Relaxed structures: amorphous SiO2/HfO2 with an oxide layer of 75% Al and 25% U

Each slab has the added oxide between SiO2 below and HfO2 above. Learned potentials melted, quenched and relaxed it. DFT then relaxed only its middle, for up to 12 steps.

A slab (Al6Hf24O111Si24U2), relaxed in r2SCAN:
167
Lattice="10.5 0 0 0 10.5 0 0 0 29" pbc="T T F"
O 1.498 8.148 5.194
O 4.139 8.991 5.323
O 9.318 9.075 5.296
O 3.448 6.298 5.614
O 6.758 9.815 5.563
Si 2.994 7.885 5.797
Si 0.307 8.926 5.985
O 0.81 10.486 6.088
Si 5.265 9.789 6.25
Si 8.231 9.89 6.222
O 5.073 0.924 6.424
O 8.931 0.849 6.613
O 4.364 3.748 6.654
O 0.397 2.699 6.866
Si 3.603 5.219 6.874
Si 0.012 1.104 6.976
Si 4.455 2.186 7.261
O 2.082 4.79 7.305
O 2.825 8.132 7.404
O 10.45 8.149 7.403
O 2.952 1.601 7.459
O 5.263 8.869 7.627
O 8.076 9.159 7.655
Si 1.056 3.74 7.975
O 4.382 6.175 7.982
O 8.307 6.559 8.074
Si 9.045 8.014 8.233
Si 4.171 7.804 8.263
O 0.596 0.721 8.475
O 5.297 2.321 8.66
Si 2.056 1.378 8.793
O 6.665 4.502 8.775
O 10.365 4.466 8.781
O 1.786 2.926 9.202
Si 7.52 5.826 9.306
Si 6.188 3.16 9.69
O 4.29 8.122 9.81
O 9.337 8.256 9.81
O 2.847 0.52 9.874
O 6.618 6.985 10.012
O 7.159 1.951 10.227
Si 10.048 4.592 10.378
O 8.619 5.369 10.426
O 6.386 9.697 10.409
Si 5.746 8.227 10.572
O 0.78 9.686 10.794
O 8.736 0.064 10.978
O 5.393 3.726 10.988
Si 9.728 9.293 10.988
Si 7.163 0.511 11.059
O 0.786 5.34 11.104
O 9.765 3.217 11.226
Si 2.156 10.402 11.192
O 2.775 6.891 11.806
O 3.222 9.472 11.895
O 3.083 4.322 12.138
O 5.267 7.905 12.098
O 1.876 1.106 12.226
Si 1.987 5.53 12.195
Si 4.661 4.04 12.401
Si 3.682 8.049 12.437
O 9.665 8.578 12.449
O 6.561 0.744 12.518
Si 9.421 2.864 12.763
O 9.976 1.402 13.177
O 5.418 5.247 13.171
O 4.666 2.639 13.347
O 7.86 2.888 13.284
Si 0.974 0.934 13.566
O 7.421 7.644 13.597
O 1.398 5.679 13.661
Al 6.398 1.919 13.816
O 9.933 3.972 13.816
O 3.595 8.137 14.047
Si 10.051 8.867 13.993
O 0.907 9.839 14.006
Al 10.318 5.622 14.398
O 1.645 1.91 14.622
Al 3.337 2.241 14.597
U 6.449 6.583 14.609
O 10.164 7.444 14.758
O 8.409 5.499 14.931
O 9.008 9.736 14.862
Al 8.167 3.719 14.954
O 4.018 0.74 15.249
O 6.412 3.4 15.162
O 6.745 0.871 15.362
O 3.439 3.757 15.562
O 8.979 2.446 15.938
O 5.516 5.663 15.948
O 5.403 8.277 15.865
U 3.429 8.797 16.011
O 0.304 5.421 16.132
O 2.718 6.904 16.136
Hf 8.546 0.436 16.262
Al 5.118 3.924 16.287
Al 5.316 0.915 16.399
Hf 2.229 5.065 16.678
O 7.596 7.34 16.701
Hf 9.491 6.871 16.881
O 2.158 9.613 17.121
O 5.158 2.423 17.278
O 8.199 4.443 17.531
O 10.314 8.52 17.487
O 4.895 10.09 17.48
O 10.219 0.854 17.629
O 7.511 9.921 17.674
Hf 9.585 2.905 17.835
O 4.168 4.632 17.828
Hf 6.191 8.265 17.86
O 0.95 3.813 17.95
O 4.208 7.826 18.34
O 2.172 6.164 18.55
O 8.102 1.953 18.708
Hf 0.496 9.83 18.743
O 9.603 6.266 18.853
O 3.034 1.301 18.976
O 6.265 6.515 19.006
Hf 4.335 2.758 19.149
Hf 7.689 5.081 19.301
Hf 4.178 5.969 19.303
Hf 4.043 10.156 19.369
Hf 7.462 0.331 19.517
Hf 0.74 5.128 19.46
O 5.589 1.241 19.661
O 6.017 9.22 19.819
O 9.486 3.93 19.86
O 5.886 4.108 19.864
O 2.268 9.287 19.861
O 9.343 9.667 19.853
O 2.726 4.107 19.959
O 0.698 0.061 21.523
O 4.183 0.054 21.517
O 7.703 0.056 21.522
O 0.7 5.311 21.517
O 4.2 5.307 21.521
O 7.681 5.31 21.522
O 0.694 2.788 21.72
O 4.192 2.778 21.704
O 7.688 2.784 21.71
O 0.698 8.034 21.71
O 4.197 8.03 21.712
O 7.7 8.034 21.72
Hf 2.446 3.901 22.001
Hf 5.938 3.903 22.005
Hf 9.441 3.899 22.003
Hf 5.946 9.145 22.001
Hf 2.447 9.151 22.003
Hf 9.45 9.152 22.009
Hf 0.695 1.315 23.106
Hf 4.19 1.314 23.098
Hf 7.691 1.317 23.101
Hf 0.698 6.567 23.1
Hf 4.196 6.563 23.105
Hf 7.695 6.563 23.107
O 2.442 0.023 23.478
O 5.941 0.023 23.465
O 9.448 0.025 23.48
O 2.448 2.465 23.529
O 5.938 2.463 23.529
O 9.437 2.464 23.528
O 2.448 5.274 23.472
O 5.941 5.271 23.483
O 9.443 5.274 23.469
O 2.446 7.715 23.53
O 5.945 7.713 23.532
O 9.45 7.713 23.532

A slab (Al6Hf24O111Si24U2), relaxed in r2SCAN:
167
Lattice="10.5 0 0 0 10.5 0 0 0 29" pbc="T T F"
O 9.98 6.447 5.149
O 8.835 9.25 5.169
O 1.002 4.284 5.495
O 8.344 1.584 5.576
Si 9.176 7.733 5.787
O 3.7 4.014 5.912
O 8.813 4.104 5.89
O 5.351 8.254 5.943
O 4.013 0.08 5.95
O 2.123 1.965 6.015
Si 10.143 5.045 5.989
O 7.734 7.048 5.979
Si 8.335 0.041 6.098
O 6.27 3.27 6.16
Si 2.203 3.553 6.32
Si 7.845 2.907 6.411
O 1.362 9.98 6.374
O 6.756 10.362 6.437
O 5.545 5.747 6.53
Si 2.582 0.539 6.602
Si 5.262 9.753 6.566
Si 5.084 4.227 6.728
Si 6.294 7.138 6.66
O 10.095 8.07 7.084
O 9.394 0.018 7.353
Si 0.196 9.522 7.439
O 10.331 5.324 7.591
O 1.98 3.914 7.908
O 7.871 2.614 8.026
O 2.798 0.661 8.202
O 6.611 7.559 8.207
O 4.989 9.603 8.153
O 4.756 4.007 8.298
Si 0.583 4.335 8.638
O 10.26 2.956 8.811
O 0.914 9.46 8.888
Si 6.114 8.855 9.079
Si 8.777 2.771 9.312
Si 2.253 10.207 9.433
O 7.199 9.998 9.478
Si 4.742 4.239 9.899
O 8.382 4.209 9.936
O 2.942 8.857 10.048
O 0.733 4.949 10.123
O 8.703 1.491 10.269
O 5.436 5.629 10.332
O 5.499 2.953 10.546
O 5.67 8.238 10.482
O 2.139 0.684 10.738
O 3.328 4.359 10.702
Si 7.787 0.265 10.775
O 7.626 6.395 11.2
Si 6.055 6.852 11.216
Si 8.212 4.908 11.375
Si 2.429 8.263 11.498
O 6.7 1.009 11.745
Si 0.468 4.468 11.669
O 3.188 6.863 11.67
O 8.618 9.692 11.666
O 0.824 8.233 11.809
Si 6.29 2.567 11.898
O 0.363 2.898 11.942
Si 3.132 5.296 12.039
O 7.378 3.748 12.174
O 9.594 5.161 12.161
Si 2.196 0.318 12.326
O 2.975 9.43 12.545
O 1.661 5.011 12.609
O 5.694 7.094 12.74
O 0.639 0.315 12.918
O 4.213 4.933 13.17
U 9.714 8.907 13.227
O 2.659 1.573 13.296
O 5.444 2.679 13.293
Al 0.81 2.067 13.374
O 8.248 7.63 13.884
Si 5.206 4.121 14.135
Al 6.613 6.953 14.18
O 6.557 5.058 14.457
O 8.936 10.358 14.511
O 0.466 8.421 14.611
O 0.291 2.637 14.92
Hf 4.116 1.449 15.14
O 8.117 2.442 15.124
O 3.578 9.831 15.267
O 4.653 3.428 15.425
O 5.759 7.451 15.592
O 2.104 4.886 15.915
Hf 7.863 4.373 16.008
Al 4.404 8.426 16.013
U 9.217 1.233 16.141
Al 1.434 3.361 16.099
Hf 1.742 9.171 16.13
O 0.31 0.243 16.234
O 2.558 1.918 16.229
O 5.618 0.957 16.255
O 2.845 7.5 16.293
O 9.308 5.588 16.351
Al 2.456 5.964 17.198
O 6.757 5.149 17.356
O 7.923 2.937 17.572
O 0.555 8.365 17.565
O 8.095 0.257 17.658
O 0.768 3.103 17.704
O 4.822 8.56 17.705
O 2.57 10.072 17.763
Hf 9.727 6.837 17.894
O 7.789 7.823 17.862
Hf 6.226 1.66 18.012
O 3.979 5.697 18.111
O 4.346 2.456 18.19
Hf 5.909 6.85 18.174
Hf 2.186 1.635 18.355
O 1.038 5.729 18.396
O 0.414 0.751 18.834
O 6.019 0.161 19.248
Hf 7.726 9.327 19.207
Al 0.716 4.127 19.318
Hf 4.452 4.149 19.334
O 9.003 5.839 19.345
Hf 1 9.484 19.343
Hf 7.87 4.268 19.374
Hf 4.147 9.599 19.364
O 6.223 2.959 19.744
O 2.429 3.385 19.678
O 6.049 5.487 19.681
O 9.609 8.568 19.706
O 9.648 3.32 19.814
O 6.1 8.195 19.816
O 2.667 8.285 19.824
O 2.826 0.537 19.923
O 0.854 4.234 21.436
O 4.353 4.232 21.439
O 7.857 4.237 21.441
O 0.859 9.483 21.448
O 4.368 9.486 21.447
O 7.863 9.488 21.451
O 0.859 1.709 21.63
O 4.359 1.71 21.637
O 7.859 1.713 21.643
O 0.859 6.962 21.634
O 4.359 6.963 21.634
O 7.859 6.963 21.641
Hf 2.608 2.828 21.921
Hf 6.108 2.828 21.927
Hf 9.61 2.828 21.924
Hf 2.61 8.079 21.929
Hf 6.11 8.08 21.933
Hf 9.61 8.082 21.934
Hf 0.861 0.246 23.026
Hf 4.36 0.244 23.028
Hf 7.861 0.246 23.032
Hf 0.857 5.492 23.019
Hf 4.355 5.492 23.02
Hf 7.857 5.493 23.025
O 2.606 4.203 23.389
O 6.106 4.203 23.395
O 9.608 4.204 23.393
O 2.608 6.642 23.45
O 2.612 9.454 23.398
O 6.111 9.456 23.403
O 9.611 9.455 23.406
O 2.607 1.396 23.452
O 6.107 1.395 23.457
O 9.614 1.397 23.454
O 6.105 6.642 23.456
O 9.61 6.643 23.454

A slab (Al6Hf24O111Si24U2), relaxed in r2SCAN:
167
Lattice="10.5 0 0 0 10.5 0 0 0 29" pbc="T T F"
O 6.786 10.088 5.209
O 1.712 0.873 5.337
O 9.535 0.22 5.414
O 4.285 0.281 5.402
O 4.627 8.132 5.468
O 4.343 5.45 5.716
O 7.779 2.079 5.768
O 3.583 2.873 5.761
O 2.183 6.984 5.784
Si 5.308 9.598 5.819
Si 8.001 0.454 5.947
Si 3.167 1.306 5.97
Si 0.483 0.132 6.149
O 9.868 6.897 6.093
Si 3.774 6.914 6.18
O 8.024 4.979 6.36
O 0.832 9.074 6.422
Si 4.42 4.039 6.544
Si 0.841 7.464 6.571
Si 7.532 3.424 6.692
O 5.934 3.531 6.75
Si 8.569 6.41 6.982
O 7.524 7.674 7.224
O 5.565 9.463 7.416
O 7.997 10.326 7.476
O 0.487 0.898 7.596
O 3.092 1.121 7.575
O 3.866 6.94 7.824
O 8.294 2.97 8.043
Si 7.041 9.083 7.978
O 3.903 4.361 8.058
O 1.005 6.893 8.095
Si 1.804 0.98 8.54
O 9.058 6.115 8.493
Si 3.947 5.738 8.931
Si 10.29 6.912 9.216
O 5.521 5.921 9.403
O 1.836 10.071 9.392
O 10.153 8.51 9.536
O 1.774 2.185 9.6
Si 7.855 2.693 9.606
O 6.994 9.103 9.578
O 7.126 1.255 9.781
O 6.853 3.824 10.164
O 3.049 5.787 10.253
Si 0.629 9.535 10.346
Si 6.726 10.388 10.541
O 9.152 2.701 10.593
Si 6.321 5.275 10.645
O 10.219 0.339 10.656
O 10.261 6.254 10.705
O 5.205 10.445 11.03
Si 2.285 2.28 11.135
O 7.584 6.165 11.127
O 3.363 3.423 11.224
Si 9.987 1.681 11.509
Si 3.569 4.969 11.591
O 2.973 0.979 11.736
O 1.122 8.862 11.733
O 5.178 5.159 11.812
Si 9.045 6.388 11.787
O 7.611 10.135 11.871
O 0.891 2.414 12.01
Si 4.214 0.106 12.297
O 9.005 7.867 12.548
O 3.526 9.188 12.639
O 2.628 5.286 12.797
O 9.445 1.237 12.972
O 9.349 5.338 12.96
Si 1.984 9.023 13.132
O 4.884 0.716 13.632
U 8.335 9.434 13.648
O 1.356 10.309 13.938
O 1.955 7.728 14.095
O 6.538 8.812 14.244
Al 2.595 6.079 14.277
Hf 0.389 1.514 14.387
Si 8.598 5.222 14.397
O 7.24 6.077 14.465
O 7.637 0.399 14.615
O 8.302 3.648 14.602
O 4.252 6.259 14.939
O 0.99 3.184 15.136
Hf 5.678 10.397 15.276
O 3.845 9.306 15.352
O 9.585 5.726 15.603
Al 5.905 6.042 15.578
O 9.236 8.695 15.698
O 9.747 1.003 15.841
O 1.881 5.749 15.802
O 6.318 1.621 16.322
Hf 7.705 3.11 16.378
U 3.411 7.839 16.458
Al 9.467 7.155 16.619
O 5.584 7.455 16.582
Hf 0.804 4.329 16.706
O 6.445 4.705 16.718
Al 9.399 10.108 16.802
O 5.494 9.873 17.336
O 9.42 3.506 17.383
O 2.027 3.344 17.847
O 0.299 7.032 17.758
O 8.165 7.044 17.819
O 2.474 9.175 17.772
O 3.18 6.583 17.88
O 7.953 10.16 17.871
O 10.486 9.813 18.102
Hf 6.269 1.043 18.367
O 7.132 2.946 18.433
Hf 6.401 8.188 18.377
Al 6.298 4.647 18.641
Al 0.899 8.407 18.73
O 5.779 6.333 18.91
O 4.431 1.267 19.025
O 4.689 4.208 19.239
Hf 3.064 2.973 19.485
Hf 9.025 3.271 19.525
O 4.703 8.485 19.503
O 10.131 4.892 19.609
Hf 3.333 10 19.578
O 9.812 1.476 19.685
Hf 3.912 6.212 19.712
Hf 9.083 6.589 19.657
Hf 9.057 10.158 19.701
O 7.563 4.854 19.968
O 10.077 8.287 19.997
O 7.255 0.875 20.072
O 2.192 1.173 20.096
O 2.426 4.835 20.129
O 2.134 8.338 20.061
O 7.521 8.312 20.058
O 3.384 3.016 21.715
O 8.635 3.012 21.711
O 3.384 6.515 21.713
O 8.633 6.511 21.711
O 3.384 10.013 21.713
O 8.633 10.011 21.712
O 0.856 3.012 21.91
O 6.106 3.011 21.908
O 0.856 6.514 21.908
O 6.105 6.512 21.907
O 0.856 10.014 21.909
O 6.105 10.012 21.907
Hf 1.968 1.263 22.198
Hf 7.218 1.262 22.193
Hf 1.969 4.765 22.197
Hf 7.219 4.762 22.194
Hf 1.97 8.264 22.196
Hf 7.218 8.263 22.194
Hf 4.633 3.012 23.299
Hf 9.881 3.011 23.297
Hf 4.632 6.511 23.297
Hf 9.881 6.511 23.297
Hf 4.632 10.011 23.298
Hf 9.882 10.011 23.298
O 0.527 1.261 23.721
O 3.335 1.265 23.672
O 5.777 1.262 23.72
O 8.584 1.265 23.669
O 0.525 4.762 23.719
O 3.335 4.769 23.673
O 5.777 4.761 23.719
O 8.585 4.764 23.67
O 0.527 8.262 23.721
O 3.335 8.265 23.672
O 5.778 8.261 23.717
O 8.584 8.263 23.669

A slab (Al6Hf24O111Si24U2), relaxed in r2SCAN:
167
Lattice="10.5 0 0 0 10.5 0 0 0 29" pbc="T T F"
O 10.209 9.089 5.375
O 5.078 9.391 5.44
O 7.659 10.104 5.366
O 9.969 1.146 5.463
O 5.818 1.536 5.48
O 4.571 6.675 5.556
O 2.568 8.235 5.576
O 1.618 2.688 5.726
Si 6.171 0 5.941
O 4.926 4.071 5.927
Si 9.177 10.267 5.896
O 2.42 5.132 5.967
Si 4.148 8.184 6.03
O 7.561 3.459 6.115
Si 1.2 8.951 6.09
O 1.77 10.483 6.101
Si 0.911 1.338 6.232
Si 6.017 2.934 6.319
Si 4.015 5.354 6.345
Si 1.333 4.062 6.56
O 10.188 4.301 6.567
Si 8.727 3.839 7.204
O 0.701 8.116 7.394
O 9.097 10.41 7.536
O 6.209 0.022 7.571
O 4.386 8.223 7.652
O 0.667 1.459 7.831
O 5.759 2.565 7.89
O 4.184 5.686 7.953
O 1.819 3.884 8.082
O 8.077 5.046 8.065
O 8.884 2.545 8.178
Si 9.695 1.157 8.422
Si 5.887 1.155 8.681
Si 4.749 7.035 8.713
O 1.905 6.477 8.894
O 6.361 6.863 8.923
Si 0.97 7.788 8.928
O 4.408 0.76 9.163
Si 1.807 4.918 9.34
Si 7.123 5.469 9.327
O 5.943 4.432 9.817
O 10.127 7.3 9.765
O 1.421 9.119 9.771
O 10.075 0.577 9.867
O 6.936 1.262 9.917
O 3.072 4.488 10.213
O 4.132 7.2 10.179
O 0.437 4.901 10.286
O 2.171 1.093 10.418
Si 0.963 0.005 10.545
O 8.221 5.644 10.525
Si 3.776 1.053 10.619
Si 4.593 4.092 10.7
Si 9.782 6.028 10.703
O 4.392 2.535 11.018
Si 7.278 0.846 11.475
O 6.988 9.774 11.641
O 4.248 10.389 11.602
Si 4.112 6.669 11.728
O 8.707 1.422 11.91
O 4.737 5.16 11.926
O 2.52 6.519 12.139
O 0.628 10.496 12.129
Al 5.429 9.302 12.262
O 9.945 6.196 12.359
O 0.451 3.365 12.542
O 6.322 1.64 12.585
O 4.995 7.677 12.566
Hf 10.288 1.56 13.018
U 1.492 5.01 13.165
O 2.726 3.786 13.73
Si 5.387 1.106 13.776
O 3.869 1.544 13.79
O 8.017 4.464 13.777
Al 9.027 5.864 13.919
O 5.53 9.971 13.957
O 2.96 8.848 14.498
O 8.945 1.893 14.683
O 0.037 5.268 14.727
O 1.026 1.775 14.834
O 2.709 6.173 14.868
O 6.017 1.673 15.177
U 7.365 3.229 15.279
O 5.884 4.496 15.315
Hf 2.909 2.057 15.436
Si 2.363 7.693 15.422
O 8.648 6.736 15.467
O 10.117 10.089 15.509
O 5.846 7.337 15.602
Hf 4.646 9.21 15.692
Al 10.155 1.283 15.866
O 0.819 7.761 15.961
Hf 4.496 5.81 16.109
O 3.493 3.865 16.18
O 3.629 0.343 16.372
Al 9.859 5.622 16.424
O 8.681 4.212 16.515
O 3.498 7.773 16.619
Si 0.164 9.125 16.661
Hf 7.393 7.457 17.019
O 6.143 9.168 17.281
O 9.943 1.898 17.407
O 2.162 2.109 17.499
O 0.772 5.191 17.469
O 9.302 8.687 17.521
O 6.781 2.865 17.625
O 1.296 9.805 17.583
O 6.269 5.829 17.692
O 3.618 5.716 17.937
Hf 2.511 4.024 18.008
O 8.814 6.041 18.041
Al 2.554 0.476 18.172
Al 7.85 4.258 18.272
O 4.274 0.49 18.888
Hf 5.613 2.211 19.195
O 4.149 3.643 19.231
Hf 5.588 9.37 19.225
Hf 10.425 1.955 19.281
O 9.269 3.804 19.314
Hf 10.419 5.537 19.311
Hf 5.081 5.645 19.323
O 4.749 7.598 19.515
O 7.447 8.149 19.469
O 0.264 7.511 19.605
Hf 9.363 8.966 19.589
O 9.35 0.4 19.668
O 1.624 0.827 19.722
O 1.405 4.112 19.749
O 6.678 4.187 19.747
O 6.671 0.58 19.799
O 0.301 2.327 21.391
O 5.552 2.329 21.395
O 0.306 5.83 21.394
O 5.555 5.828 21.395
O 0.304 9.332 21.394
O 5.554 9.331 21.396
O 2.829 2.329 21.593
O 8.08 2.328 21.591
O 2.833 5.827 21.592
O 8.082 5.828 21.589
O 2.832 9.329 21.592
O 8.081 9.329 21.598
Hf 1.719 0.578 21.877
Hf 6.969 0.578 21.881
Hf 1.719 4.078 21.878
Hf 6.968 4.078 21.878
Hf 1.721 7.578 21.878
Hf 6.97 7.578 21.88
Hf 4.304 2.328 22.983
Hf 9.556 2.327 22.979
Hf 4.307 5.827 22.982
Hf 9.555 5.827 22.979
Hf 4.306 9.328 22.981
Hf 9.559 9.327 22.982
O 0.351 4.078 23.349
O 0.354 0.579 23.351
O 3.161 0.579 23.404
O 5.602 0.58 23.353
O 8.413 0.58 23.407
O 3.16 4.079 23.407
O 5.602 4.077 23.352
O 8.411 4.078 23.402
O 0.353 7.58 23.35
O 3.162 7.579 23.404
O 5.603 7.576 23.352
O 8.412 7.575 23.406

A slab (Al6Hf24O111Si24U2), relaxed in r2SCAN:
167
Lattice="10.5 0 0 0 10.5 0 0 0 29" pbc="T T F"
O 7.376 3.233 5.026
O 6.539 0.26 5.434
Si 7.037 1.801 5.811
O 9.09 5.178 5.926
O 6.461 5.6 5.98
Si 7.638 4.477 6.067
O 8.537 1.467 6.339
O 4.227 7.091 6.44
O 10.352 9.984 6.395
O 6.605 8.215 6.498
O 0.634 2.072 6.619
O 5.668 2.308 6.551
O 10.481 7.232 6.654
Si 6.073 9.755 6.65
Si 5.798 6.813 6.809
O 4.453 9.65 6.787
Si 9.944 0.983 6.925
O 2.06 8.692 6.921
O 3.15 3.108 7.016
O 0.946 4.693 7.028
Si 10.15 5.696 7.051
Si 0.469 8.68 7.171
Si 3.575 8.362 7.257
Si 1.544 3.213 7.357
O 7.687 3.846 7.565
Si 4.573 2.698 7.677
O 6.627 10.364 8.066
O 5.784 6.479 8.416
O 9.738 0.863 8.526
O 9.519 5.755 8.544
O 4.537 1.378 8.633
O 5.279 3.87 8.591
O 3.736 7.984 8.846
O 0.088 8.867 8.753
O 1.504 2.949 8.944
Si 6.876 3.673 8.949
Si 5.978 0.838 9.198
O 6.975 2.122 9.411
Si 10.408 10.27 9.533
Si 4.802 7.021 9.594
O 1.352 0.467 9.923
O 7.52 4.704 10.004
Si 8.787 5.732 9.981
Si 1.226 2.065 10.282
O 3.976 5.914 10.444
O 8.266 7.201 10.437
O 5.875 0.169 10.662
O 5.725 7.775 10.679
O 9.463 10.092 10.789
O 10.283 2.303 10.951
O 9.775 5.217 11.161
O 2.334 2.477 11.415
Si 7.117 7.678 11.479
O 1.657 6.234 11.719
Al 9.565 0.984 11.831
Si 3.271 5.946 11.9
Si 6.762 0.109 12.006
O 7.86 1.282 12.214
O 7.33 9.11 12.193
Si 0.357 5.485 12.304
O 3.429 4.501 12.627
O 7.11 6.603 12.719
Si 2.3 3.338 12.77
O 3.826 7.096 12.86
O 0.86 4.106 13
O 2.784 9.919 13.044
O 0.185 0.48 13.059
O 6.819 3.867 13.194
O 5.853 0.447 13.362
O 10.039 6.349 13.473
Al 2.985 8.313 13.686
Si 1.343 10.168 13.718
O 1.145 8.355 13.833
O 2.607 2.441 14.078
U 7.636 5.224 14.168
U 6.74 1.841 14.589
Si 10.474 7.484 14.626
O 8.296 0.677 14.674
O 9.477 8.664 15.053
O 1.516 0.054 15.264
O 4.222 0.629 15.317
O 4.841 3.115 15.311
Si 3.51 2.071 15.358
O 3.365 8.311 15.435
O 7.707 3.295 15.452
O 5.982 5.739 15.457
O 8.369 6.262 15.526
O 0.55 6.683 15.914
O 6.638 8.512 15.914
Al 4.722 4.71 16.122
O 3.2 5.473 16.114
Hf 4.904 9.431 16.148
Hf 8.272 9.802 16.201
O 6.551 0.712 16.455
O 2.878 2.303 16.814
Al 0.849 10.177 16.751
O 9.839 0.485 17.013
Hf 2.683 7.036 17.075
Hf 6.724 6.762 17.223
O 4.746 7.672 17.476
O 8.502 7.98 17.543
O 0.978 8.511 17.477
O 5.348 4.951 17.776
Hf 10.072 6.676 17.86
O 8.362 5.451 18.007
O 4.742 10.194 18.009
O 1.634 0.27 18.195
O 1.351 5.713 18.153
O 7.907 10.254 18.199
Al 6.586 0.963 18.516
Hf 3.362 1.28 18.489
Al 9.564 1.251 18.631
O 7.966 2.147 18.819
O 5.263 2.159 18.775
O 10.384 2.829 18.967
O 2.91 7.932 19.156
O 6.563 7.714 19.268
Hf 4.785 4.033 19.499
Hf 8.441 4.025 19.462
Hf 1.361 4.19 19.512
Hf 4.771 8.781 19.497
Hf 8.255 8.863 19.538
Hf 1.335 9.178 19.489
O 2.885 2.816 19.56
O 10.111 7.87 19.555
O 9.98 10.485 19.901
O 3.182 5.196 20.031
O 10.068 5.154 20.025
O 6.412 10.316 20.028
O 6.616 4.742 20.054
O 3.17 10.323 20.066
O 1.33 3.899 21.648
O 4.824 3.9 21.647
O 8.327 3.905 21.642
O 1.325 9.151 21.645
O 4.833 9.152 21.643
O 8.324 9.153 21.645
O 1.326 1.175 21.845
O 4.83 1.176 21.839
O 8.328 1.181 21.83
O 1.33 6.425 21.84
O 4.827 6.427 21.837
O 8.327 6.428 21.838
Hf 3.077 0.063 22.128
Hf 6.58 0.06 22.128
Hf 10.075 0.063 22.129
Hf 3.078 5.31 22.133
Hf 6.576 5.312 22.128
Hf 10.077 5.314 22.128
Hf 1.327 2.648 23.232
Hf 4.829 2.645 23.23
Hf 8.327 2.647 23.224
Hf 1.327 7.897 23.228
Hf 4.829 7.897 23.228
Hf 8.326 7.897 23.229
O 3.077 3.938 23.607
O 6.576 3.937 23.598
O 10.076 3.94 23.599
O 3.077 9.19 23.597
O 6.577 9.189 23.604
O 10.072 9.19 23.601
O 3.079 1.498 23.656
O 6.582 1.496 23.653
O 10.072 1.499 23.655
O 3.079 6.749 23.656
O 6.576 6.746 23.655
O 10.077 6.748 23.654
